Relaxed crystal structures

Cs5Te3 (I4/m), relaxed in r2SCAN+rVV10:
{"group": "I4/m", "cell": {"a": 14.808, "c": 6.955}, "sites": [["Cs", "4d", 0, 0.5, 0.25], ["Cs", "8h", 0.0871, 0.217, 0], ["Cs", "8h", 0.2726, 0.4094, 0], ["Te", "4e", 0, 0, 0.2986], ["Te", "8h", 0.1565, 0.6569, 0]]}
